Relaxed point defects in BaAgSF (P4/nmm)

Each is one defect in a periodic cell, named by the atoms that it adds and removes. Nearby atoms may have rearranged, and its site needn't be the most stable one. Unless it was free, the lattice is the bulk crystal's, which may come from another functional.

O in place of one F atom (Ag12Ba12F11OS12, charge -1), loosely relaxed in r2SCAN:
48
Lattice="-4.2458 8.4916 0 0 -4.2458 -9.3646 -8.4916 -8.4916 0" pbc="T T T"
O -9.543 -3.181 -9.358
F -9.563 -7.411 -9.334
F -5.283 -7.437 -9.328
Ba -11.593 -3.175 -7.889
Ba -7.505 -3.184 -7.877
Ba -7.427 -7.434 -7.769
Ba -3.181 -3.181 -7.811
Ba -7.41 1.06 -7.773
Ba -3.195 1.054 -7.787
S -9.554 -5.33 -6.289
S -5.293 -5.311 -6.319
S -5.297 -1.063 -6.319
S -1.065 -1.062 -6.322
S -9.547 -1.031 -6.293
S -5.308 3.183 -6.322
Ag -9.566 -7.44 -4.679
Ag -7.411 -5.288 -4.689
Ag -3.19 -5.301 -4.686
Ag -9.546 -3.174 -4.674
Ag -5.318 -3.195 -4.675
Ag -1.051 -3.182 -4.704
Ag -11.666 -1.073 -4.696
Ag -7.429 -1.076 -4.688
Ag -3.186 -1.067 -4.701
Ag -5.301 1.057 -4.685
Ag -3.189 3.199 -4.708
Ag -9.551 1.072 -4.641
S -7.469 -7.427 -3.077
S -11.685 -3.186 -3.057
S -7.426 -3.182 -3.052
S -3.168 -3.18 -3.059
S -7.387 1.062 -3.065
S -3.187 1.063 -3.046
Ba -9.556 -5.269 -1.581
Ba -5.301 -1.099 -1.581
Ba -1.063 -1.062 -1.588
Ba -5.297 3.189 -1.584
Ba -5.307 -5.396 -1.487
Ba -9.551 -0.973 -1.498
F -7.496 -5.239 -0.006
F -11.742 -1.122 -0.006
F -7.366 -1.134 -0.001
F -3.18 -1.074 -0.004
F -5.288 1.053 -0.034
F -1.072 1.078 -0.039
F -7.36 3.241 -0.002
F -3.187 3.187 -0.009
F -5.304 5.313 -0.005
